Relaxed structures: amorphous Zn48In40Ga12 oxide

A learned potential made each cell by melting and quenching, and DFT then relaxed it at 0 K.

A cell of the glass, with its volume free (Ga5In17O54Zn21), relaxed in r2SCAN+rVV10:
97
Lattice="10.8071 0 0 0 10.8071 0 0 0 10.8071" pbc="T T T"
O 9.728 2.327 0.115
O 1.942 5.116 0.348
Zn 6.1 1.982 0.388
In 0.583 3.578 0.419
Zn 6.855 4.727 0.39
In 3.1 0.653 0.582
O 7.059 6.556 0.889
Zn 3.791 5.148 0.966
O 5.889 9 0.959
In 1.397 7.102 1.138
O 3.624 7.129 1.085
O 7.574 0.67 1.157
O 10.112 6.167 1.214
O 7.108 3.302 1.543
O 4.852 1.031 1.704
Ga 9.978 9.868 1.7
O 0.807 8.978 1.797
In 8.904 2.049 2.102
Zn 8.623 7.013 2.1
Zn 6.329 10.424 2.184
In 5.571 7.294 2.26
O 8.575 8.886 2.382
O 2.128 0.496 2.505
O 0.11 3.291 2.471
O 4.679 4.88 2.785
Zn 10.694 5.132 2.934
O 10.036 0.431 2.988
O 1.383 6.352 3.24
Zn 3.825 1.097 3.286
In 6.758 4.223 3.409
O 7.216 6.349 3.388
Zn 0.941 1.956 3.719
O 4.535 8.025 3.782
In 1.4 9.721 3.761
O 8.387 3.019 3.878
Zn 3.116 6.809 4.009
O 6.945 10.707 3.959
O 2.867 2.548 4.259
Ga 3.955 3.995 4.268
In 8.699 9.831 4.505
O 9.683 5.81 4.561
O 10.484 8.846 4.634
O 4.246 0.05 4.842
O 5.562 3.107 4.817
Zn 5.99 0.953 5.118
Ga 7.954 6.562 5.056
O 2.263 8.309 5.144
O 1.293 0.466 5.242
In 0.512 7.078 5.24
O 3.186 5.252 5.368
In 9.284 3.868 5.529
Zn 4.167 8.977 5.521
O 0.268 2.896 5.564
O 7.337 4.967 5.683
O 8.048 8.121 5.942
In 3.073 1.149 6.154
O 8.827 0.159 6.295
Zn 1.673 4.107 6.306
Ga 6.392 3.469 6.533
O 5.132 7.674 6.593
In 10.694 0.899 6.675
O 0.617 5.728 6.811
Zn 4.167 6.073 6.898
O 5.711 1.538 6.958
O 8.124 2.947 7.043
O 2.656 2.754 7.35
O 3.483 10.223 7.365
Zn 7.626 0.989 7.537
O 5.328 4.466 7.606
In 6.852 8.24 7.637
O 10.297 1.962 8.377
O 3.13 5.462 8.442
O 0.515 10.371 8.443
In 4.949 0.21 8.626
O 6.844 10.094 8.64
Zn 2.208 9.455 8.665
In 1.214 5.912 8.831
In 3.871 3.51 8.88
Zn 5.907 5.635 9.05
In 8.827 3.251 9.102
O 5.76 7.503 9.316
O 8.678 7.866 9.347
Zn 10.303 8.888 9.305
O 7.303 1.793 9.412
O 7.754 4.996 9.473
O 10.485 4.712 9.552
O 1.164 7.833 9.67
Ga 0.052 0.965 9.826
O 4.442 1.757 9.911
O 3.536 9.903 10.052
Zn 7.969 0.128 10.191
Zn 9.218 6.127 10.176
O 1.573 1.775 10.539
O 5.006 4.463 10.464
Zn 4.398 8.271 10.547
Zn 7.201 8.194 10.59
O 9.845 10.337 10.663

A cell of the glass, with its volume free (Ga6In18O57Zn21), relaxed in r2SCAN+rVV10:
102
Lattice="10.9002 0 0 0 10.9002 0 0 0 10.9002" pbc="T T T"
O 9.224 2.895 0.094
In 6.758 9.513 0.142
In 10.328 9.737 0.092
O 3.577 5.593 0.179
Zn 2.668 2.036 0.316
In 2.682 10.087 0.606
O 6.34 4.744 0.925
O 8.418 10.622 0.888
O 0.816 0.205 1.035
In 4.618 7.258 1.013
Zn 1.997 4.809 1.118
Zn 5.367 1.435 1.226
In 10.877 2.139 1.448
In 8.287 4.118 1.679
O 8.457 6.484 1.691
O 3.661 0.768 1.769
O 7.013 2.276 1.85
O 5.767 8.885 1.822
O 10.884 8.633 1.881
O 1.856 3.025 1.979
O 3.113 8.574 2.014
O 10.291 4.148 2.117
Zn 8.038 0.792 2.643
Zn 5.813 3.775 2.595
Zn 9.529 7.614 2.815
O 2.099 5.65 2.907
O 4.977 6.491 2.934
O 9.885 1.127 2.98
Zn 6.928 6.546 3.009
Zn 2.956 2.033 3.137
In 1.578 7.726 3.118
Zn 10.743 10.338 3.082
O 7.364 4.712 3.543
In 4.756 8.674 3.64
O 4.385 3.305 3.678
O 6.67 0.008 3.759
In 0.412 4.721 3.803
O 10.784 6.763 4.131
O 9.279 9.094 4.172
In 3.807 5.332 4.27
O 1.138 9.501 4.339
O 6.707 7.949 4.452
Ga 7.603 9.615 4.675
O 3.155 7.429 4.786
In 5.119 1.173 4.927
O 2.938 1.33 4.945
O 0.333 3.283 5.213
O 4.49 10.01 5.202
Zn 6.97 4.208 5.37
Zn 2.473 10.42 5.44
O 6.599 2.383 5.502
In 10.787 8.374 5.669
O 2.579 4.653 5.833
O 5.344 5.324 5.868
Zn 2.113 2.742 5.962
Zn 6.399 6.917 6.051
Zn 9.856 3.335 6.531
O 7.329 10.059 6.456
Ga 3.123 7.725 6.606
O 8.295 4.516 6.813
O 9.154 1.629 6.929
Zn 7.268 1.457 7.019
Zn 1.201 5.396 6.992
O 10.798 6.796 7.042
O 4.918 8.058 7.011
O 2.138 9.216 6.962
O 10.064 9.601 7.123
Ga 5.558 9.824 7.054
O 5.181 0.693 7.197
Zn 4.099 4.664 7.329
O 1.145 0.93 7.597
Zn 9.13 6.112 7.567
O 7.527 7.215 7.603
Ga 10.282 0.456 7.662
O 3.405 2.927 7.89
O 2.785 6.398 7.891
O 0.252 3.994 7.996
In 8.371 9.117 8.194
Zn 7.284 4.277 8.498
Zn 1.622 2.563 8.577
Zn 2.004 10.3 8.564
O 6.88 2.417 8.799
O 5.495 5.15 8.855
In 5.566 7.339 8.875
O 6.367 9.396 8.855
In 4.776 1.586 9.015
O 9.397 0.065 9.301
O 8.71 5.383 9.577
O 3.099 0.455 9.82
In 2.112 7.116 9.783
In 10.529 4.314 9.974
O 1.295 9.083 10.024
O 3.932 8.157 10.087
O 8.972 8.335 10.116
In 7.996 1.365 10.311
O 1.044 2.784 10.405
O 6.041 0.533 10.556
Ga 5.013 4.521 10.572
O 6.506 7.302 10.72
O 4.438 2.8 10.76
O 0.832 5.824 10.753
Ga 8.277 6.758 10.76

A cell of the glass, with its volume free (Ga5In17O54Zn21), relaxed in r2SCAN+rVV10:
97
Lattice="10.7868 0 0 0 10.7868 0 0 0 10.7868" pbc="T T T"
O 5.437 7.8 0.048
O 6.275 0.291 0.206
O 0.29 5.502 0.647
In 4.747 9.793 0.658
O 7.817 5.625 0.998
Zn 0.952 3.593 1.077
Zn 1.774 9.632 1.069
O 6.022 2.994 1.443
Ga 1.929 6.218 1.435
O 3.216 0.096 1.53
O 9.465 8.184 1.458
In 6.363 7.079 1.746
Zn 6.843 1.197 1.841
O 8.856 0.866 1.866
O 2.557 4.524 1.941
Zn 4.358 3.821 2.041
O 2.452 7.901 2.047
In 9.539 6.11 2.176
Zn 7.1 4.287 2.444
O 5.378 8.806 2.536
O 0.943 2.364 2.623
Zn 9.512 9.849 2.559
O 5.281 5.517 2.685
O 0.667 10.086 2.767
Zn 9.847 2.216 2.906
O 9.048 4.079 2.897
O 0.609 6.338 3.178
In 2.336 0.733 3.276
Zn 0.891 8.292 3.337
O 7.736 6.727 3.368
O 3.687 2.53 3.478
Zn 3.744 8.194 3.558
Zn 2.056 3.647 3.661
O 6.506 0.955 3.813
Zn 6.384 9.799 3.803
O 8.411 9.676 4.16
O 6.559 3.899 4.443
O 3.241 9.811 4.54
O 9.449 2.076 4.831
In 5.208 2.332 4.845
In 5.327 5.7 4.826
O 3.512 6.755 4.923
In 8.594 3.992 5.001
Zn 8.126 0.641 5.093
In 8.036 7.778 5.079
O 1.511 0.863 5.21
In 0.848 6.054 5.243
O 0.689 8.262 5.326
O 1.352 3.963 5.396
O 6.032 8.638 5.389
O 9.55 5.832 5.461
Zn 0.37 2.229 5.824
Ga 1.659 9.895 5.766
O 4.456 4.127 6.208
In 4.678 9.914 6.308
O 4.552 1.154 6.35
O 6.641 6.17 6.492
Zn 3.25 7.274 6.812
Zn 2.658 4.362 6.905
O 7.831 0.731 6.965
O 8.04 3.91 7.029
O 8.619 7.929 7.038
Zn 10.518 8.233 7.133
O 2.843 9.196 7.129
O 1.682 6.142 7.173
Zn 8.755 5.875 7.254
O 0.349 10.097 7.257
Zn 9.567 0.312 7.559
In 6.037 4.283 7.58
O 10.562 2.133 7.714
In 6.531 7.856 8
Zn 4.019 1.616 8.13
O 4.581 6.955 8.189
O 5.694 9.754 8.195
Zn 9.096 3.199 8.485
O 5.614 2.398 8.701
O 1.997 3.946 8.669
O 2.413 0.995 8.788
In 6.907 0.552 8.898
Ga 1.192 2.34 8.923
In 1.7 9.777 8.894
O 9.557 5.16 8.952
O 0.339 7.816 8.974
In 0.918 5.756 9.253
O 8.812 10.378 9.345
O 6.495 4.871 9.49
O 7.918 7.482 9.557
O 8.151 2.227 9.855
Ga 3.932 7.353 9.87
Ga 8.045 5.705 9.979
In 9.592 8.608 10.205
O 3.142 9.044 10.186
Zn 6.417 3.095 10.374
O 2.645 6.206 10.444
O 0.254 2.496 10.49
O 0.379 10.156 10.576
In 9.665 0.97 10.732

A cell of the glass, with its volume free (Ga5In19O58Zn22), relaxed in r2SCAN+rVV10:
104
Lattice="10.9243 0 0 0 10.9243 0 0 0 10.9243" pbc="T T T"
Zn 5.458 3.351 0.101
In 6.551 6.564 0.331
O 9.903 3.158 0.507
Zn 0.79 5.722 0.464
O 1.222 1.099 0.64
In 8.356 1.656 0.93
Zn 9.44 7.561 0.882
O 7.245 3.428 1.003
O 1.567 3.986 0.96
O 4.225 2.164 1.146
O 2.039 6.979 1.263
O 3.249 10 1.264
O 6.752 0.365 1.439
Ga 7.086 9.522 1.385
O 10.248 6.031 1.726
Zn 8.818 4.617 1.761
O 4.63 4.96 1.907
O 0.442 9.642 2.034
Zn 0.107 2.74 2.116
O 7.365 5.971 2.125
Zn 3.783 6.594 2.197
O 8.559 8.742 2.236
In 3.066 3.622 2.327
O 5.892 8.449 2.371
Zn 5.478 1.326 2.539
In 1.929 0.229 2.563
O 9.613 1.1 2.589
Zn 1.298 8.073 2.816
Zn 6.27 4.427 2.867
Zn 4.322 9.399 2.896
Zn 9.7 10.092 3.05
O 1.688 2.221 3.221
O 9.84 3.863 3.395
O 3.251 7.887 3.491
O 4.148 0.296 3.593
O 6.51 2.648 3.564
Zn 10.408 5.757 3.678
In 7.193 7.444 3.703
O 2.485 4.672 4.105
In 8.826 2.147 4.248
O 0.66 7.124 4.382
O 1.605 10.522 4.537
O 6.315 5.61 4.573
O 8.893 6.674 4.675
Zn 2.437 6.511 4.802
O 7.539 0.576 4.917
O 9.731 9.666 5.005
In 1.304 3.187 5.101
In 3.379 0.253 5.545
O 10.529 1.766 5.495
O 6.385 8.555 5.468
Ga 0.11 10.9 5.538
In 6.24 2.088 5.595
Zn 8.04 5.232 5.63
Zn 10.183 7.759 5.747
Ga 5.028 5.233 5.827
O 8.053 3.311 5.917
O 4.674 3.472 5.888
O 3.893 6.67 6.091
In 7.903 9.955 6.247
O 2.319 1.869 6.417
Ga 4.8 8.286 6.385
O 0.419 4.46 6.454
O 3.379 9.391 6.617
O 4.946 0.953 6.778
In 9.689 3.582 7.317
O 0.409 7.309 7.319
O 8.643 8.3 7.334
O 0.5 10.416 7.272
O 5.986 5.48 7.435
O 8.782 5.58 7.531
Zn 7.238 7.005 7.473
In 3.778 2.814 7.726
O 7.652 0.335 7.844
In 1.746 8.848 7.842
Zn 1.267 1.102 7.935
Zn 1.315 5.547 7.887
O 5.552 8.016 8.129
O 3.032 4.695 8.183
Zn 5.947 0.797 8.516
O 10.696 2.134 8.579
Zn 6.68 4.076 8.611
In 9.778 7.129 8.778
Zn 8.971 1.182 8.888
O 8.313 3.157 8.94
In 4.318 6.173 8.852
O 2.561 7.31 8.999
O 5.412 2.594 9.095
O 2.505 1.947 9.233
O 0.163 5.082 9.565
Ga 5.562 8.966 9.738
O 1.884 10.005 9.706
O 4.877 10.624 9.693
Zn 9.143 4.478 10.108
O 5.681 5.1 10.082
In 0.856 2.95 10.228
O 8.504 6.296 10.354
O 10.596 8.261 10.382
O 9.184 0.252 10.566
In 3.294 0.671 10.704
O 4.653 7.595 10.71
O 7.117 8.647 10.673
In 2.65 8.377 10.833
In 0.074 10.283 10.888

A cell of the glass, with its volume free (Ga5In17O54Zn21), relaxed in r2SCAN+rVV10:
97
Lattice="10.5693 0 0 0 10.5693 0 0 0 10.5693" pbc="T T T"
Zn 0.47 0.352 0.02
O 8.354 7.678 0.041
In 9.207 2.975 0.315
Zn 3.956 3.999 0.442
In 6.888 6.011 0.397
O 7.311 2.227 0.606
O 3.685 9.091 0.554
O 0.664 9.042 0.73
Zn 3.927 0.449 0.939
O 5.568 4.574 1.238
O 2.643 6.823 1.283
O 2.141 0.919 1.416
O 10.075 1.337 1.485
Zn 9.498 8.346 1.499
Zn 6.51 9.572 1.671
O 2.584 3.963 1.798
O 5.78 7.652 1.79
O 10.276 3.99 1.88
In 1.056 5.578 1.908
Ga 3.929 7.889 2.106
O 5.403 0.687 2.271
Zn 1.752 9.793 2.262
In 6.213 2.684 2.351
O 7.818 5.686 2.381
In 1.227 2.449 2.454
O 8.207 9.422 2.629
O 10.44 7.12 2.735
Zn 8.775 4.133 3.121
In 9.236 0.641 3.311
In 5.948 6.023 3.283
O 3.345 9.247 3.279
O 7.967 2.438 3.548
Zn 3.419 4.611 3.503
O 3.976 6.613 3.695
O 5.301 4.049 3.78
Zn 8.772 6.767 3.818
O 0.561 9.969 3.79
Zn 4.456 0.494 3.994
O 1.491 4.616 4.098
O 0.206 1.886 4.239
Zn 0.61 8.105 4.269
O 2.843 1.66 4.442
Zn 7.206 9.144 4.429
O 6.97 7.18 4.743
O 9.235 5.041 4.808
Ga 1.405 0.431 5.144
O 5.432 9.62 5.091
O 8.304 0.031 5.183
O 5.75 1.76 5.202
In 3.788 8.288 5.222
O 9.546 7.895 5.333
In 10.542 3.576 5.428
O 1.872 7.491 5.587
Zn 5.586 3.615 5.664
Zn 2.108 5.596 5.662
Zn 7.704 1.825 5.752
Ga 2.993 2.667 6.013
O 3.628 4.442 6.047
O 2.837 10.079 6.072
Zn 9.812 6.242 6.285
O 0.276 0.143 6.624
In 9.228 9.426 6.749
In 5.418 0.354 6.78
O 1.337 2.803 6.792
O 9.024 2.885 6.806
In 6.726 7.01 6.865
O 4.625 7.192 6.882
O 6.207 4.676 7.116
O 0.851 5.607 7.262
O 4.044 2.035 7.366
Zn 1.31 7.622 7.463
O 8.426 6.028 7.565
O 7.351 8.899 7.62
O 6.937 1.443 7.758
Zn 7.931 4.114 7.927
In 4.389 5.349 7.933
In 10.454 1.659 8.004
Zn 2.565 10.037 7.989
O 10.219 8.213 8.232
O 4.503 10.247 8.491
O 2.596 8.126 8.824
Zn 1.192 4.626 8.938
Ga 3.173 2.148 8.97
O 1.788 0.917 9.065
O 3.125 4.135 9.173
O 9.413 0.361 9.346
In 9.489 6.519 9.295
O 5.55 6.55 9.37
Zn 8.224 9.377 9.437
O 0.1 3.152 9.452
In 4.89 8.513 9.469
In 6.324 1.237 9.667
O 8.278 4.73 9.882
O 0.741 6.161 10.257
O 6.492 9.816 10.332
O 4.425 2.014 10.35
Ga 1.837 7.819 10.486

A cell of the glass, with its volume free (Ga6In18O57Zn21), relaxed in r2SCAN+rVV10:
102
Lattice="10.8535 0 0 0 10.8535 0 0 0 10.8535" pbc="T T T"
O 6.583 4.105 0.009
O 5.751 8.972 0.035
Zn 10.056 9.293 0.137
O 3.852 3.377 0.396
O 5.984 1.275 0.776
In 10.596 1.328 0.861
Zn 4.818 7.522 0.912
O 1.754 5.703 1.068
In 8.418 3.63 1.226
Zn 2.12 3.774 1.278
In 10.636 6.131 1.347
In 6.756 10.29 1.332
Ga 7.684 7.231 1.393
Zn 2.032 9.524 1.546
O 0.064 10.212 1.723
In 5.159 2.831 1.954
O 8.727 5.782 2.055
O 3.344 7.83 2.083
O 10.042 2.75 2.264
O 6.142 6.842 2.29
O 8.185 8.789 2.352
Zn 2.991 5.954 2.706
O 7.05 3.404 2.805
O 4.409 4.626 3.021
Zn 9.986 9.208 3.12
O 2.587 10.386 3.085
O 1.784 3.89 3.154
O 5.79 10.178 3.24
O 10.789 7.209 3.321
O 4.137 1.882 3.48
In 6.284 5.266 3.689
In 3.911 8.913 3.793
Zn 0.164 3.076 3.917
Zn 9.102 6.467 3.986
Zn 7.001 8.865 4.161
Ga 2.967 3.017 4.314
Zn 5.427 0.875 4.483
Zn 7.978 3.024 4.531
O 2.654 6.822 4.451
O 10.278 10.242 4.723
O 8.25 5.006 4.837
In 1.442 10.653 4.757
Ga 0.888 6.757 4.945
O 1.452 1.891 4.981
O 5.314 8.009 5.057
O 8.272 7.723 5.178
O 9.694 2.791 5.357
O 6.471 2.358 5.488
Zn 4.176 6.336 5.551
O 2.889 9.457 5.634
O 0.638 5.073 5.697
O 5.83 5.369 5.754
O 7.353 10.12 5.764
O 3.474 3.724 5.925
O 4.958 0.407 6.33
Zn 9.706 4.553 6.295
O 0.149 7.809 6.279
In 9.272 9.32 6.324
Zn 7.37 6.479 6.46
In 10.809 1.65 6.708
In 5.621 9.243 6.793
In 7.07 0.967 7.023
In 5.334 3.649 6.974
Zn 2.424 8.182 6.984
Zn 3.272 0.327 7.063
O 1.343 0.185 7.183
In 2.087 4.608 7.293
O 3.239 6.39 7.252
O 9.153 0.613 7.442
O 8.909 5.65 7.714
O 0.357 3.292 7.902
O 6.585 7.657 7.898
O 4.044 8.868 8.146
O 6.655 2.57 8.278
In 10.449 7.102 8.319
O 9.121 8.714 8.344
Zn 4.774 6.954 8.448
O 5.806 5.158 8.528
O 3.609 3.705 8.621
O 1.349 8.212 8.59
O 6.525 10.346 8.595
O 1.029 5.552 9.035
O 3.365 0.585 9.119
In 1.627 10.188 9.144
Zn 8.962 0.44 9.341
Ga 7.417 8.757 9.324
In 7.708 5.284 9.413
Ga 0.168 3.967 9.611
Zn 4.637 10.016 9.673
Zn 2.954 2.289 9.79
O 10.811 0.108 10.013
Ga 4.717 4.555 9.99
Zn 6.759 2.104 10.096
O 4.121 6.344 10.303
In 2.107 7.111 10.271
O 7.758 7.139 10.417
O 9.599 4.697 10.56
O 8.752 1.959 10.698
O 1.14 2.766 10.722
O 2.662 9.172 10.685
O 8.269 9.961 10.665
O 10.786 7.571 10.753
